Relaxed structures from a DFT study of interstitial H in amorphous In-Ga-Zn oxide (In:Ga:Zn = 5:1:3)

They can include metastable forms and reference structures, such as a clean host or a free molecule. Learned potentials proposed many of the starting structures, and made any amorphous part.

A periodic cell (Ga8HIn40O96Zn24, charge +1), relaxed in r2SCAN:
169
Lattice="13.0195 0 0 0 13.0195 0 0 0 13.0195" pbc="T T T"
O 5.527 0.518 0.139
In 12.833 6.321 0.117
O 10.822 10.463 0.095
In 1.257 1.101 0.25
O 0.53 8.445 0.194
In 2.718 8.907 0.337
O 9.493 2.325 0.51
O 12.176 0.549 0.603
O 11.081 7.215 0.6
In 8.95 7.294 0.561
O 6.956 7.961 0.59
In 11.586 2.743 0.704
In 7.86 3.727 0.742
O 3.97 5.173 0.701
In 3.862 12.339 0.672
Ga 6.26 9.623 0.933
O 2.464 10.875 0.873
In 2.055 4.244 0.992
In 5.162 6.905 1.035
O 5.867 3.123 1.169
O 0.58 2.762 1.43
In 11.805 9.085 1.416
Zn 9.08 0.649 1.489
Zn 9.365 10.781 1.531
O 4.715 8.951 1.713
O 7.386 10.904 1.707
O 2.411 0.627 1.988
Zn 5.724 1.199 2.017
O 0.621 5.771 1.996
O 9.637 8.934 2.044
Zn 12.105 12.672 2.338
O 10.995 3.78 2.446
O 2.17 8.583 2.511
O 12.715 10.808 2.548
O 10.13 12.354 2.531
Zn 1.627 10.63 2.581
O 7.56 0.665 2.701
In 4.732 4.102 2.689
O 8.821 6.266 2.672
O 4.848 12.476 2.672
O 7.891 3.888 2.803
O 5.579 5.979 2.817
O 2.713 3.594 2.876
Ga 1.594 1.997 3.224
Zn 0.907 7.4 3.266
Ga 9.587 4.504 3.394
O 12.065 8.304 3.44
O 0.124 0.767 3.529
In 12.542 4.753 3.477
In 6.568 11.664 3.536
O 5.408 2.282 3.612
Zn 7.218 5.875 3.711
In 10.04 7.657 3.674
In 3.883 9.106 3.66
Zn 3.255 12.732 3.835
In 7.523 2.209 4.098
O 2.695 10.902 4.193
O 10.818 5.691 4.321
O 0.599 3.259 4.399
O 5.647 10.03 4.426
Zn 9.625 12.234 4.382
In 12.408 10.187 4.569
O 2.768 1.34 4.802
O 0.855 6.176 4.783
O 9.149 3.363 4.915
O 4.169 4.41 4.993
In 2.134 4.524 5.026
O 7.801 12.362 5.111
O 4.25 7.653 5.165
O 10.456 10.64 5.236
Ga 12.798 0.615 5.281
O 10.873 0.578 5.498
In 4.598 2.366 5.527
O 9.097 7.887 5.51
O 0.895 9.149 5.512
O 6.912 5.669 5.617
O 0.098 11.874 5.792
Zn 4.934 5.963 5.904
O 6.674 2.408 5.983
Zn 10.328 2.346 6.071
Zn 10.745 5.724 6.243
Zn 0.531 7.442 6.292
In 5.307 9.051 6.276
In 1.918 10.675 6.477
O 0.405 1.603 6.722
O 11.436 3.913 6.653
In 7.774 4.003 6.715
Zn 7.943 6.945 6.845
In 10.28 8.866 6.849
O 3.258 12.256 6.773
Ga 7.361 12.102 6.889
O 1.496 4.366 7.048
In 10.968 12.007 6.954
O 11.678 7.213 7.089
In 2.32 0.962 7.254
Ga 0.02 3.335 7.3
O 6.324 10.623 7.286
O 3.844 2.33 7.44
O 9.163 5.426 7.399
O 3.639 9.61 7.488
O 6.384 7.864 7.64
O 11.636 10.114 7.599
O 9.209 2.512 7.669
O 6.324 0.29 7.81
O 4.433 5.489 7.791
O 8.979 11.879 7.803
Zn 4.558 11.418 7.924
O 1.243 7.553 8.118
Zn 7.62 1.659 8.343
O 9.009 8.417 8.462
In 2.136 5.599 8.606
Zn 7.297 9.395 8.595
O 11.964 12.735 8.587
O 6.8 3.506 8.663
In 10.352 4.05 8.693
O 1.431 10.652 8.722
In 4.685 3.615 8.885
O 12.295 3.105 9.021
In 5.402 6.77 9.241
In 12.302 7.186 9.159
In 2.633 8.827 9.208
O 1.73 0.687 9.315
In 12.364 10.821 9.365
Zn 5.684 0.327 9.68
O 0.326 5.54 9.723
Ga 8.705 11.852 9.687
In 12.566 1.201 9.828
O 7.446 6.356 9.752
O 3.265 6.879 9.84
O 4.418 11.82 9.84
O 2.806 4.005 9.929
O 10.507 6.067 9.88
Ga 9.029 7.246 9.911
O 7.861 0.49 10.047
O 7.383 10.634 10.043
O 5.054 8.718 10.214
O 4.745 1.9 10.325
O 12.102 8.893 10.399
O 10.271 11.215 10.439
In 2.249 11.791 10.413
O 9.361 3.596 10.484
In 7.369 4.459 10.55
In 2.609 2.031 10.71
O 5.277 4.981 10.686
Zn 5.592 10.517 10.776
Zn 0.229 4.116 10.975
O 10.92 1.073 11.128
H 4.664 8.355 11.057
O 2.337 9.711 11.162
O 0.064 11.579 11.246
O 0.582 2.197 11.434
Zn 10.335 9.493 11.378
In 8.958 1.641 11.464
O 9.153 8.071 11.545
Zn 10.199 5.026 11.632
In 3.43 5.616 11.588
Zn 0.424 9.634 11.695
O 7.188 2.832 11.886
O 2.654 0.086 12.015
In 11.17 12.308 12.151
O 1.441 5.311 12.284
In 5.134 2.468 12.356
O 11.83 4.441 12.431
O 3.974 7.556 12.437
O 3.064 2.735 12.694
O 8.531 5.363 12.651
O 5.597 10.842 12.695
O 8.81 12.769 12.753
Zn 7.001 12.229 12.958

A periodic cell (Ga8HIn40O96Zn24, charge +1), relaxed in HSE06:
169
Lattice="13.0195 0 0 0 13.0195 0 0 0 13.0195" pbc="T T T"
In 12.837 6.321 0.136
O 10.824 10.469 0.098
O 5.493 0.506 0.167
In 1.218 1.112 0.232
O 0.538 8.449 0.204
In 2.724 8.904 0.342
O 9.499 2.336 0.503
O 12.162 0.554 0.598
O 11.094 7.232 0.585
In 8.965 7.29 0.558
O 6.973 7.943 0.61
In 11.577 2.765 0.713
In 7.862 3.726 0.725
O 3.966 5.187 0.691
In 3.805 12.404 0.726
Ga 6.279 9.61 0.94
O 2.513 10.859 0.887
In 2.059 4.23 0.971
In 5.167 6.91 1.033
O 5.876 3.126 1.146
O 0.567 2.775 1.387
In 11.806 9.092 1.413
Zn 9.077 0.655 1.5
Zn 9.369 10.782 1.555
O 4.74 8.934 1.727
O 7.385 10.89 1.747
O 2.384 0.63 1.949
Zn 5.735 1.203 2.036
O 0.617 5.765 1.998
O 9.654 8.929 2.045
Zn 12.113 12.686 2.344
O 11.006 3.783 2.455
O 2.188 8.572 2.511
O 10.133 12.361 2.543
In 4.718 4.107 2.644
Zn 1.634 10.611 2.576
O 12.723 10.813 2.554
O 7.567 0.696 2.725
O 8.841 6.277 2.694
O 4.848 12.496 2.714
O 2.723 3.572 2.831
O 7.909 3.911 2.775
O 5.576 5.963 2.797
Ga 1.632 1.985 3.23
Zn 0.906 7.396 3.256
Ga 9.6 4.522 3.386
O 12.07 8.319 3.428
O 0.141 0.78 3.541
In 12.553 4.748 3.473
O 5.407 2.334 3.598
In 6.554 11.646 3.55
Zn 7.213 5.875 3.693
In 10.061 7.661 3.674
In 3.891 9.094 3.657
Zn 3.282 12.691 3.921
In 7.51 2.266 4.074
O 2.692 10.872 4.199
O 10.845 5.694 4.316
O 0.631 3.275 4.378
O 5.625 10.03 4.443
Zn 9.626 12.228 4.395
In 12.407 10.2 4.564
O 2.798 1.342 4.78
O 0.863 6.186 4.786
O 9.142 3.38 4.896
O 4.13 4.425 4.988
In 2.116 4.541 5.054
O 7.794 12.307 5.109
O 4.253 7.661 5.167
O 10.478 10.646 5.248
Ga 12.807 0.615 5.29
O 10.888 0.583 5.519
In 4.592 2.402 5.505
O 9.141 7.888 5.512
O 0.859 9.169 5.546
O 6.915 5.665 5.609
O 0.098 11.876 5.794
Zn 4.934 5.961 5.901
O 6.661 2.436 5.951
Zn 10.317 2.359 6.054
Zn 10.747 5.723 6.24
Zn 0.531 7.447 6.303
In 5.285 9.051 6.286
In 1.891 10.677 6.5
O 0.442 1.617 6.71
O 11.439 3.91 6.652
In 7.766 4.003 6.71
Zn 7.946 6.948 6.823
O 3.226 12.254 6.771
In 10.295 8.855 6.87
Ga 7.356 12.088 6.889
In 10.968 12.011 6.964
O 1.476 4.384 7.063
O 11.68 7.209 7.11
In 2.333 0.968 7.283
Ga 0.015 3.332 7.308
O 6.302 10.622 7.281
O 3.846 2.336 7.419
O 9.157 5.413 7.388
O 3.616 9.604 7.494
O 6.374 7.858 7.628
O 11.6 10.131 7.63
O 9.195 2.526 7.651
O 6.339 0.292 7.804
O 4.436 5.487 7.798
O 8.978 11.893 7.798
Zn 4.532 11.403 7.923
O 1.241 7.542 8.136
Zn 7.63 1.658 8.354
O 8.999 8.396 8.452
O 6.781 3.502 8.65
In 2.128 5.594 8.627
Zn 7.296 9.391 8.578
O 11.977 12.736 8.588
In 10.335 4.042 8.68
O 1.425 10.653 8.734
In 4.672 3.615 8.879
O 12.266 3.09 9.007
In 5.403 6.76 9.236
In 12.3 7.17 9.168
In 2.617 8.819 9.208
O 1.74 0.687 9.325
In 12.365 10.827 9.372
Zn 5.664 0.32 9.655
O 0.321 5.532 9.724
Ga 8.707 11.857 9.68
In 12.555 1.206 9.827
O 7.442 6.339 9.757
O 3.264 6.878 9.841
O 4.41 11.807 9.839
O 2.807 3.996 9.92
O 10.5 6.058 9.866
Ga 9.022 7.232 9.908
O 7.881 0.498 10.046
O 7.38 10.645 10.01
O 5.073 8.688 10.22
O 4.742 1.897 10.323
O 12.107 8.885 10.384
O 10.265 11.219 10.446
In 2.248 11.786 10.425
O 9.347 3.591 10.469
In 7.353 4.438 10.522
In 2.61 2.031 10.713
O 5.271 4.984 10.672
Zn 5.601 10.495 10.774
Zn 0.232 4.127 10.997
O 10.914 1.052 11.122
H 4.672 8.336 11.055
O 2.336 9.708 11.149
O 0.056 11.564 11.247
O 0.582 2.199 11.413
Zn 10.34 9.491 11.377
In 8.963 1.636 11.471
O 9.163 8.059 11.538
Zn 10.192 5.018 11.617
In 3.438 5.625 11.59
Zn 0.428 9.613 11.682
O 7.19 2.833 11.874
O 2.62 0.086 12.022
In 11.173 12.302 12.149
O 1.447 5.327 12.292
In 5.143 2.445 12.351
O 11.826 4.454 12.438
O 3.972 7.561 12.449
O 3.085 2.747 12.668
O 8.553 5.363 12.674
O 5.657 10.808 12.685
O 8.787 12.789 12.768
Zn 6.986 12.223 12.976

A periodic cell (Ga8In40O96Zn24), relaxed in r2SCAN:
168
Lattice="13.0195 0 0 0 13.0195 0 0 0 13.0195" pbc="T T T"
O 5.524 0.561 0.08
In 12.854 6.33 0.13
O 10.82 10.46 0.093
O 0.54 8.451 0.194
In 1.266 1.109 0.269
In 2.747 8.925 0.322
O 9.529 2.306 0.532
O 12.188 0.538 0.609
O 11.089 7.219 0.586
In 8.952 7.294 0.57
O 6.96 7.965 0.622
In 3.883 12.361 0.638
In 11.598 2.746 0.717
In 7.891 3.705 0.748
O 3.949 5.159 0.801
Ga 6.263 9.634 0.931
O 2.485 10.891 0.875
In 2.048 4.236 1.018
In 5.155 6.917 1.08
O 5.882 3.148 1.156
In 11.812 9.091 1.408
Zn 9.078 0.628 1.487
O 0.573 2.763 1.455
Zn 9.356 10.784 1.513
O 4.716 8.978 1.716
O 7.386 10.919 1.688
O 2.394 0.631 2.014
Zn 5.732 1.236 1.956
O 0.625 5.782 2.016
O 9.644 8.937 2.046
Zn 12.101 12.68 2.353
O 11.019 3.784 2.464
O 2.161 8.604 2.512
O 10.126 12.347 2.544
Zn 1.62 10.644 2.568
O 12.707 10.813 2.559
O 4.853 12.511 2.637
O 7.552 0.676 2.689
In 4.72 4.108 2.682
O 8.856 6.255 2.663
O 7.917 3.879 2.807
O 5.597 5.976 2.836
O 2.698 3.594 2.915
Ga 1.586 2.004 3.258
Zn 0.92 7.419 3.296
Ga 9.61 4.487 3.416
O 12.069 8.302 3.428
In 12.555 4.768 3.502
In 6.57 11.703 3.508
O 0.102 0.787 3.552
O 5.404 2.289 3.597
Zn 7.249 5.823 3.675
In 10.059 7.653 3.67
In 3.872 9.13 3.652
Zn 3.254 12.752 3.797
In 7.514 2.205 4.103
O 2.686 10.925 4.184
O 10.823 5.688 4.347
O 0.595 3.276 4.443
O 5.651 10.061 4.383
Zn 9.616 12.231 4.394
In 12.377 10.179 4.579
O 2.764 1.342 4.808
O 0.858 6.197 4.813
O 9.157 3.339 4.922
O 4.174 4.429 5.01
In 2.141 4.545 5.051
O 4.272 7.644 5.117
O 7.79 12.379 5.114
Ga 12.791 0.615 5.305
O 10.436 10.646 5.257
O 10.869 0.579 5.522
In 4.593 2.378 5.517
O 9.146 7.885 5.513
O 0.874 9.149 5.506
O 6.937 5.589 5.569
O 0.083 11.869 5.797
Zn 4.978 5.976 5.909
O 6.665 2.396 5.984
Zn 10.336 2.348 6.092
In 5.319 9.069 6.22
Zn 10.758 5.748 6.27
Zn 0.56 7.465 6.348
In 1.914 10.693 6.447
O 0.407 1.612 6.738
O 11.436 3.926 6.67
In 7.774 3.976 6.737
Zn 7.952 6.909 6.739
O 3.253 12.274 6.785
In 10.216 8.868 6.941
Ga 7.35 12.1 6.898
In 10.95 12.003 6.973
O 1.494 4.399 7.073
O 11.68 7.233 7.134
In 2.329 0.976 7.271
Ga 0.028 3.349 7.306
O 3.589 9.615 7.334
O 6.297 10.632 7.269
O 3.836 2.362 7.429
O 9.153 5.429 7.406
O 6.402 7.778 7.449
O 11.621 10.107 7.612
O 9.212 2.516 7.687
O 6.342 0.298 7.834
O 4.49 5.463 7.832
O 8.969 11.867 7.81
Zn 4.525 11.368 7.931
O 1.308 7.559 8.166
Zn 7.637 1.649 8.396
O 8.891 8.467 8.52
O 11.982 12.729 8.587
O 6.813 3.51 8.698
In 10.355 4.064 8.703
In 2.154 5.602 8.656
Zn 7.057 9.373 8.69
O 1.462 10.636 8.728
In 4.696 3.579 8.926
O 12.299 3.113 9.025
In 5.4 6.883 9.158
In 12.318 7.194 9.186
In 2.817 8.85 9.208
O 1.72 0.697 9.322
In 12.398 10.813 9.357
O 5.123 8.917 9.61
Zn 5.689 0.253 9.7
Ga 8.687 11.813 9.698
In 12.583 1.207 9.821
O 0.324 5.546 9.754
O 4.381 11.794 9.842
O 2.805 3.987 9.932
O 10.464 6.098 9.881
O 7.335 6.366 9.855
O 3.353 6.841 9.889
Ga 8.956 7.258 9.922
O 7.892 0.484 10.057
O 7.325 10.685 10.111
O 4.734 1.835 10.308
O 12.101 8.894 10.409
O 10.28 11.206 10.433
In 2.251 11.787 10.407
O 9.381 3.605 10.493
In 7.373 4.439 10.599
In 2.619 2.011 10.737
Zn 5.473 10.367 10.805
Zn 0.254 4.115 11.003
O 5.262 4.605 11.008
O 10.951 1.064 11.132
O 2.381 9.702 11.166
O 0.079 11.558 11.246
O 0.583 2.199 11.448
Zn 10.328 9.487 11.369
In 8.995 1.622 11.47
Zn 10.216 5.049 11.632
In 3.473 5.612 11.645
O 9.133 8.074 11.56
Zn 0.462 9.607 11.669
O 7.264 2.776 11.915
O 2.63 0.08 12.017
In 11.194 12.293 12.144
In 5.15 2.618 12.286
O 1.458 5.306 12.3
O 11.838 4.451 12.446
O 3.956 7.507 12.511
O 3.055 2.72 12.725
O 8.542 5.356 12.659
O 5.578 10.835 12.681
O 8.816 12.752 12.754
Zn 6.979 12.252 12.867

A periodic cell (Ga8In40O96Zn24), relaxed in HSE06:
168
Lattice="13.0195 0 0 0 13.0195 0 0 0 13.0195" pbc="T T T"
O 5.49 0.557 0.099
O 10.821 10.465 0.097
In 12.858 6.331 0.152
O 0.544 8.454 0.204
In 1.234 1.12 0.255
In 2.751 8.923 0.326
O 9.536 2.317 0.529
O 12.18 0.542 0.606
O 11.1 7.235 0.575
In 8.965 7.29 0.568
O 6.975 7.949 0.641
In 11.59 2.766 0.73
In 7.892 3.705 0.73
In 3.832 12.421 0.683
O 3.946 5.167 0.789
Ga 6.279 9.623 0.938
O 2.533 10.876 0.887
In 2.052 4.224 1
O 5.891 3.152 1.133
In 5.16 6.921 1.081
O 0.564 2.773 1.42
In 11.812 9.097 1.405
Zn 9.073 0.634 1.497
Zn 9.36 10.784 1.536
O 4.74 8.961 1.729
O 7.386 10.904 1.728
O 2.377 0.624 1.981
Zn 5.744 1.243 1.966
O 0.621 5.777 2.022
O 9.66 8.931 2.049
Zn 12.11 12.692 2.358
O 11.031 3.789 2.475
O 2.179 8.594 2.512
In 4.709 4.11 2.641
Zn 1.626 10.626 2.56
O 12.714 10.818 2.565
O 10.13 12.356 2.553
O 7.557 0.704 2.712
O 8.874 6.267 2.688
O 4.857 12.53 2.667
O 7.936 3.9 2.779
O 5.591 5.959 2.818
O 2.708 3.575 2.874
Ga 1.62 1.999 3.263
Zn 0.92 7.417 3.289
Ga 9.621 4.506 3.409
O 12.074 8.319 3.417
In 12.565 4.766 3.502
In 6.558 11.692 3.519
O 0.121 0.8 3.563
O 5.404 2.337 3.583
In 3.88 9.125 3.646
Zn 7.242 5.824 3.659
In 10.079 7.659 3.672
Zn 3.267 12.724 3.841
In 7.501 2.26 4.078
O 2.684 10.903 4.184
O 10.849 5.694 4.343
O 0.625 3.295 4.425
O 5.63 10.066 4.397
Zn 9.618 12.227 4.404
In 12.381 10.193 4.575
O 2.793 1.346 4.782
O 0.869 6.209 4.82
O 9.149 3.356 4.902
O 4.135 4.44 5.011
In 2.124 4.563 5.082
O 4.274 7.655 5.114
O 7.785 12.33 5.11
Ga 12.802 0.613 5.314
O 10.462 10.657 5.264
O 10.886 0.585 5.542
In 4.585 2.407 5.496
O 9.192 7.886 5.52
O 0.841 9.168 5.54
O 6.939 5.589 5.562
O 0.088 11.872 5.799
Zn 4.977 5.976 5.9
O 6.651 2.424 5.951
Zn 10.323 2.361 6.073
In 5.297 9.073 6.224
Zn 10.759 5.745 6.269
Zn 0.566 7.471 6.366
In 1.894 10.691 6.468
O 0.444 1.625 6.725
O 11.438 3.924 6.668
In 7.762 3.977 6.733
Zn 7.955 6.915 6.715
O 3.22 12.272 6.791
Ga 7.347 12.088 6.895
In 10.234 8.849 6.967
In 10.951 12.005 6.98
O 1.474 4.416 7.091
O 11.685 7.225 7.16
In 2.34 0.979 7.303
Ga 0.021 3.346 7.314
O 3.569 9.608 7.339
O 6.277 10.635 7.26
O 3.84 2.36 7.41
O 9.146 5.417 7.396
O 6.397 7.783 7.43
O 11.588 10.121 7.64
O 9.197 2.531 7.667
O 6.36 0.301 7.827
O 4.507 5.46 7.838
O 8.97 11.879 7.803
Zn 4.5 11.35 7.928
O 1.314 7.547 8.192
Zn 7.65 1.647 8.407
O 8.885 8.436 8.511
O 11.99 12.728 8.589
O 6.795 3.504 8.687
In 10.338 4.054 8.691
In 2.141 5.596 8.684
Zn 7.059 9.371 8.666
O 1.46 10.635 8.744
In 4.683 3.576 8.917
O 12.268 3.096 9.011
In 5.404 6.883 9.138
In 12.315 7.177 9.2
In 2.82 8.837 9.217
O 1.721 0.697 9.333
In 12.403 10.817 9.359
O 5.114 8.901 9.602
Zn 5.656 0.255 9.664
Ga 8.693 11.82 9.69
In 12.571 1.21 9.821
O 0.315 5.537 9.763
O 4.369 11.785 9.838
O 2.804 3.972 9.917
O 10.454 6.088 9.871
O 7.321 6.351 9.865
O 3.365 6.824 9.892
Ga 8.946 7.242 9.924
O 7.92 0.49 10.054
O 7.329 10.689 10.072
O 4.723 1.834 10.303
O 12.104 8.885 10.394
O 10.273 11.208 10.442
In 2.248 11.779 10.42
O 9.366 3.602 10.479
In 7.355 4.415 10.575
In 2.616 2.01 10.74
Zn 5.493 10.359 10.792
Zn 0.256 4.123 11.032
O 5.255 4.583 11.016
O 10.945 1.041 11.128
O 2.379 9.694 11.16
O 0.07 11.539 11.246
O 0.581 2.201 11.43
Zn 10.331 9.484 11.367
In 8.999 1.613 11.479
Zn 10.209 5.037 11.621
O 9.139 8.063 11.555
In 3.486 5.618 11.653
Zn 0.464 9.583 11.656
O 7.269 2.774 11.905
O 2.596 0.077 12.023
In 11.202 12.285 12.142
In 5.152 2.614 12.277
O 1.465 5.322 12.311
O 11.834 4.463 12.458
O 3.95 7.506 12.529
O 3.063 2.723 12.706
O 8.562 5.356 12.68
O 5.633 10.802 12.668
O 8.789 12.772 12.769
Zn 6.958 12.252 12.882

A periodic cell (Ga8HIn40O96Zn24, charge +1), relaxed in r2SCAN:
169
Lattice="13.0195 0 0 0 13.0195 0 0 0 13.0195" pbc="T T T"
In 12.84 6.33 0.136
O 10.792 10.481 0.074
O 5.491 0.573 0.194
In 1.194 1.163 0.205
O 0.525 8.477 0.194
In 2.67 8.906 0.344
O 9.503 2.328 0.527
In 8.95 7.295 0.542
O 11.081 7.266 0.52
O 12.121 0.584 0.595
O 6.962 7.934 0.601
In 11.561 2.786 0.73
In 7.876 3.723 0.748
In 3.851 12.409 0.704
Ga 6.334 9.644 0.811
O 3.944 5.186 0.865
In 2.035 4.247 1.048
O 5.87 3.183 1.185
In 5.077 7.005 1.177
O 2.712 10.797 1.285
In 11.824 9.139 1.382
Zn 9.003 0.666 1.474
O 0.552 2.763 1.468
Zn 9.343 10.793 1.503
O 4.836 9.072 1.675
O 7.377 10.943 1.674
O 2.233 0.511 1.944
Zn 5.68 1.273 2.044
O 0.596 5.744 2.008
O 9.662 8.958 2.038
O 2.444 8.203 2.426
Zn 11.93 12.784 2.35
O 11.005 3.784 2.488
O 12.696 10.941 2.496
Zn 1.459 11.77 2.53
O 10.036 12.379 2.539
O 7.508 0.7 2.706
In 4.718 4.16 2.714
O 8.863 6.28 2.659
O 7.898 3.927 2.814
O 4.758 12.578 2.84
O 2.714 3.533 2.914
O 5.532 6.082 2.967
In 3.593 9.733 3.21
Ga 1.591 1.981 3.277
Zn 0.99 7.397 3.273
Ga 9.604 4.522 3.418
O 12.134 8.324 3.357
In 12.551 4.76 3.522
In 6.544 11.7 3.479
O 0.156 0.686 3.569
O 5.421 2.364 3.645
In 10.097 7.678 3.649
Zn 7.258 5.843 3.677
In 7.531 2.242 4.104
H 4.689 7.09 4.222
O 2.366 11.125 4.185
O 10.83 5.715 4.343
O 5.325 10.187 4.344
O 0.588 3.24 4.44
Zn 9.613 12.158 4.397
Zn 3.473 12.697 4.406
In 12.481 10.202 4.477
O 0.852 6.168 4.805
O 2.773 1.42 4.869
O 9.173 3.351 4.917
O 4.166 4.427 5.05
In 2.133 4.519 5.065
O 4.324 7.372 5.091
O 7.787 12.269 5.076
O 10.513 10.601 5.208
Ga 12.788 0.604 5.332
O 10.873 0.566 5.502
O 9.124 7.886 5.469
O 0.876 9.123 5.498
In 4.64 2.42 5.575
O 6.981 5.558 5.585
O 0.055 11.858 5.846
O 6.712 2.369 6.013
Zn 10.34 2.333 6.083
Zn 5.077 5.81 6.114
In 5.2 9.027 6.068
Zn 10.754 5.732 6.265
Zn 0.552 7.441 6.336
In 1.829 10.673 6.504
O 11.444 3.912 6.649
O 3.28 12.282 6.611
O 0.42 1.598 6.755
In 7.815 3.964 6.758
Zn 7.957 6.938 6.773
In 10.232 8.858 6.873
Ga 7.344 12.042 6.86
In 10.968 11.966 6.942
O 1.511 4.374 7.09
O 11.681 7.221 7.118
O 6.256 10.573 7.127
In 2.353 0.98 7.28
Ga 0.028 3.344 7.302
O 3.542 9.587 7.251
O 9.17 5.424 7.422
O 6.278 7.744 7.356
O 3.894 2.312 7.488
O 11.593 10.079 7.646
O 9.226 2.492 7.69
O 6.334 0.238 7.795
Zn 4.526 11.338 7.838
O 8.971 11.84 7.758
O 4.478 5.415 7.929
O 1.311 7.548 8.162
Zn 7.622 1.617 8.35
O 8.816 8.365 8.383
Zn 7.01 9.345 8.547
O 11.979 12.719 8.564
O 6.816 3.482 8.715
In 10.358 4.055 8.705
In 2.139 5.584 8.69
O 1.461 10.624 8.729
O 12.299 3.119 9.019
In 4.705 3.55 9.001
In 5.376 6.906 9.175
In 12.301 7.197 9.173
In 2.806 8.843 9.21
O 1.737 0.671 9.315
In 12.359 10.82 9.373
O 5.046 8.939 9.557
Ga 8.671 11.797 9.645
Zn 5.675 0.241 9.658
O 4.349 11.787 9.74
In 12.563 1.204 9.788
O 0.306 5.556 9.767
O 7.303 6.361 9.83
O 10.448 6.112 9.873
O 3.334 6.84 9.916
Ga 8.929 7.26 9.881
O 7.869 0.459 10.033
O 2.789 3.961 9.952
O 7.305 10.643 9.959
O 4.732 1.791 10.361
O 12.083 8.892 10.405
O 10.249 11.202 10.418
In 2.25 11.783 10.404
O 9.369 3.612 10.491
In 7.363 4.442 10.613
In 2.622 1.995 10.739
Zn 5.489 10.387 10.727
Zn 0.262 4.123 11.01
O 10.925 1.064 11.086
O 5.243 4.58 11.051
O 2.36 9.728 11.212
O 0.056 11.569 11.246
In 8.973 1.632 11.44
O 0.576 2.194 11.405
Zn 10.309 9.483 11.368
O 9.086 8.093 11.511
Zn 10.215 5.063 11.615
Zn 0.43 9.603 11.645
In 3.485 5.644 11.692
O 7.242 2.767 11.925
O 2.594 0.014 12.064
In 11.147 12.313 12.126
In 5.133 2.627 12.329
O 1.463 5.31 12.315
O 11.833 4.459 12.441
O 3.953 7.536 12.532
O 8.538 5.355 12.638
O 5.654 10.867 12.583
O 8.798 12.789 12.739
O 3.025 2.684 12.755
Zn 6.966 12.304 12.854
